Relaxed surfaces of MnSn3O8 (P2/c)

Miller indices refer to the conventional cell with roughly a = 9.3 Å, b = 5.6 Å, c = 5.1 Å, beta = 90.3°. A slab's termination, or an adsorbate's site, needn't be the most stable one. Unless it was free, the lattice is the bulk crystal's, which may come from another functional.

A (21-1) slab (16 Mn, 128 O and 48 Sn atoms), relaxed in r2SCAN+rVV10:
192
Lattice="7.5879 0 0 -1.6863 23.7066 0 0 0 25.5689" pbc="T T F"
O 7.039 1.592 7.057
O 6.196 13.445 7.058
O 2.441 2.296 7.438
O 2.855 7.712 7.429
O 4.964 10.849 7.424
O 1.597 14.15 7.438
O 2.012 19.562 7.428
O 4.121 22.702 7.424
O 1.743 5.284 7.45
O 0.899 17.136 7.45
O 5.561 8.06 7.739
O 4.719 19.913 7.739
O 0.416 11.183 8.007
O -0.428 23.036 8.007
Sn 5.488 0.868 8.074
Sn 3.15 4.009 8.095
O 4.604 5.527 8.118
Sn 4.645 12.721 8.074
Sn 2.307 15.862 8.095
O 3.761 17.38 8.118
O 4.98 2.941 8.198
Mn 1.424 6.85 8.195
Sn 6.437 9.786 8.198
O 4.137 14.794 8.199
Mn 0.582 18.703 8.194
Sn 5.595 21.638 8.197
O 0.677 8.653 8.29
O -0.165 20.506 8.289
Sn 0.934 1.39 8.365
Sn 0.091 13.243 8.365
Sn 6.306 4.434 8.642
Mn 4.18 7.426 8.638
Sn 5.464 16.287 8.642
Mn 3.337 19.278 8.638
Sn 2.051 10.069 8.707
Sn 1.208 21.922 8.707
O 3.775 0.065 8.939
O 2.932 11.918 8.939
O -0.238 6.151 8.987
O -1.081 18.004 8.987
O 0.31 3.314 9.155
O -0.533 15.167 9.156
O 3.736 9.132 9.398
O 2.893 20.985 9.398
O 6.821 0.71 9.586
O 2.566 6.711 9.582
O 5.978 12.563 9.586
O 1.724 18.564 9.582
O 2.923 3.955 10.086
O 2.08 15.808 10.086
O 6.295 9.851 10.242
O 5.452 21.704 10.241
O 1.747 1.445 10.315
O 0.904 13.299 10.315
O 5.09 7.46 10.429
O 4.247 19.313 10.429
O 5.814 4.612 10.599
O 1.41 10.416 10.632
O 4.971 16.465 10.599
O 0.567 22.27 10.632
Sn 3.25 0.308 11.032
Sn 1.167 3.335 11.02
Sn 6.711 6.432 11.024
Sn 2.407 12.161 11.032
Sn 0.324 15.188 11.02
Sn 5.868 18.285 11.024
O 4.67 1.77 11.066
Mn 4.67 9.201 11.053
O 3.827 13.623 11.066
Mn 3.827 21.054 11.053
O 0.471 7.965 11.221
O -0.372 19.818 11.22
O 0.828 5.307 11.45
O 4.163 10.995 11.361
O -0.015 17.161 11.45
O 3.32 22.848 11.361
Sn 6.389 0.635 11.539
Sn 5.546 12.489 11.539
Sn 4.287 3.702 11.572
Sn 2.22 6.806 11.576
Sn 3.444 15.556 11.572
Sn 1.377 18.66 11.576
Mn -0.037 9.723 11.653
Mn -0.881 21.577 11.652
O 7.226 2.451 11.996
O 3.219 8.533 12.033
O 6.383 14.304 11.996
O 2.376 20.386 12.033
O 3.739 5.633 12.187
O 2.896 17.487 12.187
O -0.407 11.495 12.26
O -1.251 23.348 12.26
O 2.553 3.084 12.53
O 5.949 9.119 12.498
O 1.71 14.937 12.53
O 5.106 20.972 12.498
O 6.374 6.367 13.039
O 5.531 18.221 13.039
O 2.979 0.333 13.071
O 2.136 12.186 13.071
O 0.904 9.81 13.309
O 0.061 21.663 13.309
O 5.188 3.818 13.382
O 4.345 15.671 13.382
O 5.709 0.919 13.536
O 4.865 12.772 13.536
O 1.702 7 13.573
O 0.858 18.854 13.572
Mn 0.534 11.581 13.917
Mn -0.309 23.435 13.916
Sn 6.707 2.645 13.993
Sn 4.641 5.749 13.997
Sn 2.538 8.816 14.03
Sn 5.864 14.498 13.993
Sn 3.797 17.603 13.997
Sn 1.695 20.669 14.03
O 0.511 4.144 14.119
O -0.332 15.997 14.119
O 3.922 10.31 14.208
O 3.078 22.163 14.208
O 0.869 1.487 14.348
O 0.026 13.34 14.348
Mn 4.257 0.251 14.516
Sn 2.216 3.02 14.544
Sn 0.173 6.117 14.549
O 4.258 7.681 14.503
Sn 5.678 9.144 14.537
Mn 3.414 12.104 14.516
Sn 1.373 14.873 14.545
Sn -0.671 17.97 14.548
O 3.415 19.535 14.503
Sn 4.835 20.997 14.537
O 6.675 10.888 14.937
O 5.832 22.742 14.937
O 3.114 4.84 14.97
O 2.27 16.693 14.97
O 3.838 1.991 15.14
O 2.995 13.845 15.14
O -0.407 8.006 15.254
O 1.79 11.454 15.328
O -1.25 19.859 15.254
O 0.947 23.307 15.327
O 6.004 5.497 15.483
O 5.161 17.35 15.483
O 6.361 2.741 15.987
O 2.106 8.742 15.983
O 5.518 14.595 15.987
O 1.263 20.596 15.983
O 5.191 0.319 16.171
O 4.349 12.173 16.171
O 1.03 6.138 16.414
O 0.187 17.991 16.413
O 1.578 3.3 16.582
O 5.153 9.387 16.63
O 0.735 15.154 16.582
O 4.31 21.24 16.63
Mn 4.748 2.026 16.93
Sn 2.621 5.018 16.927
Sn 6.033 11.236 16.862
Mn 3.904 13.88 16.931
Sn 1.778 16.871 16.927
Sn 5.19 23.09 16.862
Sn 0.406 8.062 17.204
Sn -0.437 19.915 17.204
O 0.663 0.798 17.279
O -0.181 12.652 17.28
Mn -0.084 2.602 17.374
O 3.948 6.51 17.371
Sn 1.647 11.52 17.372
Mn -0.928 14.455 17.375
O 3.105 18.364 17.37
Sn 0.804 23.372 17.371
O 4.324 3.925 17.451
Sn 5.778 5.443 17.474
Sn 3.44 8.584 17.495
O 3.48 15.778 17.451
Sn 4.935 17.296 17.474
Sn 2.597 20.437 17.495
O 0.081 10.122 17.562
O -0.762 21.975 17.562
O 3.366 1.391 17.83
O 2.523 13.245 17.83
O 6.073 1.74 18.14
O 7.185 4.168 18.119
O 6.487 7.155 18.131
O 3.12 10.456 18.145
O 5.229 13.596 18.141
O 6.342 16.022 18.119
O 5.644 19.008 18.131
O 2.277 22.309 18.145
O 1.889 7.86 18.511
O 1.046 19.713 18.511

A (210) slab (12 Mn, 96 O and 36 Sn atoms), relaxed in r2SCAN+rVV10:
144
Lattice="10.2011 0 0 4.9302 14.5493 0 0 0 24.1347" pbc="T T F"
O 4.656 7.73 7.178
O 9.757 7.73 7.178
O 7.88 11.487 7.193
O 12.981 11.487 7.193
O 4.898 0.638 7.358
O 9.999 0.638 7.358
O 2.79 4.176 7.496
O 7.891 4.176 7.496
Sn 6.182 8.651 7.941
Sn 11.282 8.651 7.941
O 5.401 10.53 7.876
O 10.501 10.53 7.876
O 7.113 6.692 8.022
O 12.213 6.692 8.022
Sn 6.363 12.419 7.973
Sn 11.464 12.419 7.973
O 7.206 14.268 7.982
O 12.307 14.268 7.982
O 5.453 3.368 8.061
O 10.553 3.368 8.061
Sn 1.302 1.562 8.165
Sn 6.402 1.562 8.165
Mn 6.453 4.958 8.213
Mn 11.554 4.958 8.213
O 7.92 9.105 8.796
O 13.02 9.105 8.796
O 3.071 2.048 8.947
O 8.172 2.048 8.947
O 4.725 5.435 8.933
O 9.825 5.435 8.933
Sn 3.752 7.211 8.943
Sn 8.853 7.211 8.943
Sn 3.708 10.939 8.937
Sn 8.808 10.939 8.937
O 4.63 12.827 8.873
O 9.73 12.827 8.873
Mn 3.814 3.788 8.98
Mn 8.914 3.788 8.98
Sn 3.94 0.108 9.084
Sn 9.04 0.108 9.084
O 2.201 4.551 9.739
O 7.301 4.551 9.739
O 5.354 8.249 9.746
O 10.454 8.249 9.746
O 7.187 11.92 9.764
O 12.287 11.92 9.764
O 0.518 0.935 9.952
O 5.619 0.935 9.952
O 4.575 3.444 10.735
O 9.676 3.444 10.735
O 2.874 7.073 10.802
O 7.974 7.073 10.802
O 4.625 10.768 10.795
O 9.726 10.768 10.795
O 7.849 14.42 10.906
O 12.949 14.42 10.906
Sn 6.257 4.277 11.516
Sn 11.358 4.277 11.516
Sn 6.3 8.01 11.504
Sn 11.401 8.01 11.504
Mn 1.281 0.613 11.61
Mn 6.382 0.613 11.61
O 2.009 2.342 11.635
O 7.109 2.342 11.635
O 5.431 6.109 11.594
O 10.532 6.109 11.594
O 7.171 9.831 11.619
O 12.272 9.831 11.619
Sn 6.28 11.726 11.553
Sn 11.38 11.726 11.553
O 5.272 13.491 11.622
O 10.373 13.491 11.622
O 4.759 1.059 12.513
O 9.859 1.059 12.513
O 2.859 4.718 12.516
O 7.96 4.718 12.516
O 4.599 8.44 12.541
O 9.7 8.44 12.541
O 8.022 12.207 12.5
O 13.123 12.207 12.5
Mn 8.749 13.937 12.525
Mn 13.85 13.937 12.525
Sn 3.751 2.823 12.581
Sn 8.851 2.823 12.581
Sn 3.731 6.54 12.63
Sn 8.831 6.54 12.63
Sn 3.773 10.272 12.619
Sn 8.874 10.272 12.619
O 2.182 0.129 13.229
O 7.283 0.129 13.229
O 5.406 3.781 13.339
O 10.506 3.781 13.339
O 7.157 7.476 13.333
O 12.257 7.476 13.333
O 5.455 11.105 13.4
O 10.556 11.105 13.4
O 9.513 13.615 14.183
O 14.613 13.615 14.183
O 2.844 2.629 14.371
O 7.945 2.629 14.371
O 4.677 6.3 14.389
O 9.777 6.3 14.389
O 7.83 9.999 14.396
O 12.931 9.999 14.396
Sn 6.091 14.441 15.051
Sn 11.192 14.441 15.051
Sn 1.223 3.61 15.198
Sn 6.323 3.61 15.198
Sn 6.278 7.338 15.192
Sn 11.379 7.338 15.192
O 5.306 9.115 15.202
O 10.406 9.115 15.202
Mn 6.217 10.761 15.155
Mn 11.317 10.761 15.155
O 6.96 12.502 15.188
O 12.06 12.502 15.188
O 5.401 1.723 15.262
O 10.501 1.723 15.262
O 2.111 5.445 15.339
O 7.211 5.445 15.339
Mn 3.578 9.592 15.922
Mn 8.678 9.592 15.922
Sn 8.729 12.987 15.969
Sn 13.83 12.987 15.969
O 2.918 7.857 16.113
O 8.019 7.857 16.113
O 4.578 11.181 16.074
O 9.679 11.181 16.074
O 2.824 0.281 16.153
O 7.925 0.281 16.153
Sn 3.667 2.131 16.162
Sn 8.768 2.131 16.162
Sn 3.849 5.898 16.194
Sn 8.95 5.898 16.194
O 4.63 4.019 16.259
O 9.73 4.019 16.259
O 7.24 10.373 16.639
O 12.341 10.373 16.639
O 5.133 13.912 16.777
O 10.233 13.912 16.777
O 2.15 3.062 16.942
O 7.251 3.062 16.942
O 5.374 6.819 16.957
O 10.475 6.819 16.957

A (211) slab (16 Mn, 128 O and 48 Sn atoms), relaxed in r2SCAN+rVV10:
192
Lattice="7.5879 0 0 1.2446 24.0254 0 0 0 25.8085" pbc="T T F"
O 2.219 2.578 7.187
O 2.841 14.59 7.187
O 6.276 8.86 7.405
O 6.898 20.873 7.405
O 0.899 5.133 7.54
O 1.522 17.146 7.54
O 1.71 8.002 7.706
O 2.333 20.014 7.706
O 5.291 1.771 7.825
O 5.433 11.198 7.82
O 5.913 13.783 7.825
O 6.055 23.21 7.82
O 3.962 4.786 8.133
O 4.584 16.799 8.133
Sn 0.635 3.257 8.214
Sn 1.257 15.27 8.214
Mn 6.039 0.282 8.331
Sn 2.375 6.228 8.268
O 8.068 10.901 8.317
Mn 6.662 12.295 8.331
Sn 2.997 18.241 8.268
O 8.691 22.914 8.317
O 4.253 7.299 8.41
O 4.876 19.312 8.41
O 0.142 1.257 8.47
O 0.764 13.27 8.47
Sn 3.634 2.719 8.556
Sn 4.711 9.307 8.551
Sn 4.257 14.732 8.556
Sn 5.333 21.32 8.551
Sn 7.831 8.895 8.7
Sn 8.454 20.907 8.7
Sn 5.605 5.834 8.831
Mn 2.027 11.853 8.843
Sn 6.228 17.847 8.831
Mn 2.649 23.865 8.843
O 6.499 4.021 9.088
O 7.122 16.033 9.088
O 3.02 10.133 9.196
O 3.642 22.145 9.196
O 2.947 0.823 9.299
O 3.57 12.835 9.299
O 7.176 6.959 9.386
O 7.798 18.972 9.386
O 1.955 3.454 9.727
O 2.577 15.466 9.727
O 6.047 9.381 10.034
O 6.669 21.394 10.034
O 5.692 0.22 10.087
O 6.314 12.233 10.087
O 2.196 6.267 10.29
O 2.819 18.28 10.29
O 4.438 2.67 10.481
O 5.061 14.682 10.481
O 1.145 8.79 10.591
O 1.767 20.802 10.591
O 5.061 5.575 10.754
O 1.681 11.454 10.828
O 5.683 17.587 10.754
O 2.303 23.467 10.828
Sn 3.866 0.745 11.106
Mn 2.588 9.869 11.123
Sn 4.489 12.758 11.106
Mn 3.21 21.881 11.123
O 7.383 2.292 11.233
Sn 5.96 3.763 11.202
O 3.893 8.423 11.234
O 8.005 14.304 11.233
Sn 6.583 15.776 11.202
O 4.516 20.436 11.234
Sn 0.456 6.901 11.263
Sn 1.078 18.914 11.263
Sn 7.026 0.325 11.64
O 7.672 4.905 11.553
O 4.236 10.779 11.573
Sn 7.648 12.338 11.64
O 8.294 16.918 11.553
O 4.859 22.792 11.573
Sn 1.515 3.421 11.671
Sn 2.138 15.433 11.671
Sn 3.553 6.495 11.793
Mn 5.508 9.352 11.776
Sn 4.175 18.508 11.793
Mn 6.13 21.365 11.776
O 2.377 1.613 12.147
O 2.999 13.626 12.147
O 6.442 7.731 12.181
O 7.064 19.744 12.181
O 3.068 4.533 12.318
O 6.943 10.436 12.278
O 3.69 16.545 12.318
O 7.565 22.449 12.278
O 5.276 0.979 12.59
O 5.898 12.991 12.59
O 1.78 6.992 12.846
O 2.403 19.005 12.846
O 2.159 9.788 12.962
O 2.781 21.801 12.962
O 5.629 3.789 13.218
O 6.251 15.802 13.218
O 0.249 0.235 13.49
O 4.585 6.344 13.53
O 0.872 12.248 13.49
O 5.207 18.357 13.53
O 5.085 9.05 13.628
O 5.708 21.062 13.628
O 0.941 3.155 13.662
O 1.563 15.168 13.662
Mn 6.02 7.429 14.032
Sn 7.974 10.285 14.016
Mn 6.642 19.441 14.032
Sn 8.597 22.298 14.016
Sn 1.802 1.347 14.137
Sn 2.424 13.36 14.137
Sn 3.879 4.443 14.168
O 7.291 6.002 14.236
Sn 4.501 16.456 14.168
O 7.913 18.014 14.236
O 3.855 11.875 14.255
O 4.478 23.888 14.255
Sn 3.483 9.879 14.545
Sn 4.106 21.892 14.545
Sn 4.945 1.005 14.607
O 3.522 2.476 14.576
O 7.634 8.357 14.574
Sn 5.567 13.018 14.607
O 4.144 14.489 14.576
O 8.256 20.37 14.574
Sn 7.039 4.022 14.702
Mn 1.352 6.912 14.686
Sn 7.661 16.035 14.702
Mn 1.974 18.925 14.686
O 2.259 5.326 14.98
O 2.881 17.339 14.98
O 6.466 11.206 15.054
O 7.089 23.219 15.054
O 2.794 7.991 15.217
O 3.417 20.003 15.217
O 6.467 2.098 15.327
O 7.089 14.111 15.327
O 1.743 10.513 15.518
O 2.366 22.526 15.518
O 5.213 4.548 15.722
O 5.835 16.56 15.722
O 5.48 7.4 15.774
O 6.103 19.412 15.774
O 1.362 1.314 16.082
O 1.984 13.327 16.082
O 4.352 9.821 16.422
O 4.974 21.834 16.422
O 0.37 3.945 16.51
O 0.992 15.958 16.51
O 0.92 6.648 16.612
O 1.542 18.66 16.612
O 4.406 0.747 16.721
O 5.028 12.76 16.721
Mn 1.912 4.928 16.965
Sn 5.922 10.946 16.978
Mn 2.535 16.94 16.965
Sn 6.544 22.959 16.978
Sn 3.696 7.886 17.109
Sn 4.318 19.899 17.109
Sn 7.271 2.049 17.253
O 3.175 3.511 17.338
Sn 6.817 7.474 17.258
Sn 7.893 14.061 17.253
O 3.798 15.523 17.338
Sn 7.439 19.486 17.258
O 7.274 9.482 17.398
O 7.896 21.494 17.398
Mn 4.866 4.486 17.478
O 3.459 5.879 17.492
Sn 1.565 10.553 17.541
Mn 5.488 16.499 17.478
O 4.081 17.892 17.492
Sn 2.187 22.565 17.541
Sn 2.682 1.511 17.594
Sn 3.305 13.524 17.594
O 7.566 11.994 17.675
O 8.188 24.007 17.675
O 5.614 2.997 17.983
O 6.095 5.583 17.988
O 6.237 15.01 17.983
O 6.717 17.595 17.988
O 2.229 8.779 18.103
O 2.852 20.791 18.103
O 3.04 11.647 18.268
O 3.663 23.66 18.268
O 5.252 7.92 18.403
O 5.874 19.933 18.403
O 1.098 2.19 18.621
O 1.721 14.203 18.621

A (110) slab (12 Mn, 96 O and 36 Sn atoms), relaxed in r2SCAN+rVV10:
144
Lattice="10.2011 0 0 -0.1689 10.8132 0 0 0 28.715" pbc="T T F"
O 0.006 5.665 6.988
O 5.106 5.665 6.989
O 4.546 2.663 7.195
O 9.646 2.663 7.195
Sn 0.853 3.932 7.594
Sn 5.954 3.932 7.594
O 2.665 4.501 8.138
O 7.766 4.501 8.138
O 2.203 7.528 8.107
O 7.304 7.528 8.107
Sn 3.658 6.253 8.169
Sn 8.759 6.253 8.169
O 1.876 2.015 8.35
O 6.976 2.015 8.35
O 2.62 10.289 8.695
O 7.72 10.289 8.695
Sn 3.632 2.734 9.017
Sn 8.733 2.734 9.017
Mn 1.325 0.417 9.089
Mn 6.426 0.417 9.089
O 0.077 4.123 9.447
O 5.177 4.123 9.447
O 0.183 9.652 9.469
O 5.283 9.652 9.469
O 4.704 1.119 9.627
O 9.804 1.119 9.627
O 4.721 6.882 9.732
O 9.821 6.882 9.732
Sn 1.32 7.986 9.868
Sn 6.421 7.986 9.868
Mn 3.657 10.378 10.223
Mn 8.757 10.378 10.223
O 2.199 6.187 10.596
O 7.3 6.187 10.596
O 2.204 0.571 10.651
O 7.304 0.571 10.651
O 2.828 3.329 10.806
O 7.929 3.329 10.806
O 2.948 8.745 10.807
O 8.049 8.745 10.807
Sn 1.177 4.485 11.126
Sn 6.278 4.485 11.126
Sn 3.799 7.028 11.641
Sn 8.899 7.028 11.641
O 0.319 2.714 11.881
O 5.42 2.714 11.881
O 0.46 7.998 11.946
O 5.561 7.998 11.946
O 4.612 5.222 12.029
O 9.712 5.222 12.029
O 4.403 10.675 11.972
O 9.504 10.675 11.972
Sn 1.146 0.934 12.372
Sn 6.246 0.934 12.372
Sn 3.725 3.45 12.726
Sn 8.826 3.45 12.726
O 2.065 4.602 13.008
O 7.166 4.602 13.008
O 2.846 1.685 13.201
O 7.947 1.685 13.201
O 1.831 9.968 13.175
O 6.931 9.968 13.175
O 2.744 7.354 13.358
O 7.845 7.354 13.358
Mn 1.113 8.308 13.658
Mn 6.214 8.308 13.658
Sn 3.564 10.728 13.923
Sn 8.665 10.728 13.923
O 0.278 1.092 14.23
O 5.379 1.092 14.23
O 0.183 6.759 14.326
O 5.284 6.759 14.326
O 4.582 9.025 14.389
O 9.683 9.025 14.389
O 4.656 3.879 14.485
O 9.757 3.879 14.485
Sn 1.201 5.055 14.792
Sn 6.302 5.055 14.792
Mn 3.653 7.475 15.057
Mn 8.753 7.475 15.057
O 2.022 8.429 15.357
O 7.122 8.429 15.357
O 2.088 3.286 15.514
O 7.189 3.286 15.514
O 2.935 5.815 15.54
O 8.035 5.815 15.54
O 2.87 0.369 15.707
O 7.97 0.368 15.707
Sn 1.209 1.52 15.989
Sn 6.31 1.52 15.989
Sn 3.789 4.036 16.343
Sn 8.889 4.036 16.343
O 0.363 5.108 16.743
O 5.463 5.108 16.743
O 0.154 10.561 16.686
O 5.255 10.561 16.686
O 4.615 2.256 16.834
O 9.716 2.256 16.834
O 4.306 7.786 16.769
O 9.406 7.786 16.769
Sn 0.967 8.755 17.074
Sn 6.068 8.755 17.074
Sn 3.757 0.485 17.589
Sn 8.858 0.485 17.589
O 2.106 1.641 17.91
O 7.207 1.641 17.91
O 1.817 7.038 17.908
O 6.918 7.038 17.908
O 2.731 4.399 18.064
O 7.832 4.399 18.064
O 2.567 9.596 18.119
O 7.667 9.596 18.119
Mn 1.109 5.406 18.492
Mn 6.209 5.406 18.492
Sn 3.445 7.797 18.847
Sn 8.546 7.797 18.847
O 0.045 8.901 18.983
O 5.145 8.901 18.983
O 0.231 3.851 19.088
O 5.332 3.851 19.088
O 4.583 6.132 19.246
O 9.684 6.132 19.246
O 4.858 0.847 19.268
O 9.958 0.847 19.268
Mn 3.609 4.553 19.626
Mn 8.71 4.553 19.626
Sn 1.302 2.236 19.698
Sn 6.403 2.236 19.698
O 2.146 5.494 20.02
O 7.247 5.494 20.02
O 3.059 2.955 20.365
O 8.16 2.955 20.365
Sn 1.107 9.53 20.546
Sn 6.208 9.53 20.546
O 2.269 0.469 20.577
O 7.37 0.469 20.577
O 2.562 8.255 20.608
O 7.663 8.255 20.608
Sn 4.082 1.039 21.121
Sn 9.182 1.039 21.121
O 0.389 2.307 21.52
O 5.489 2.307 21.52
O 4.76 10.119 21.727
O 9.861 10.119 21.727
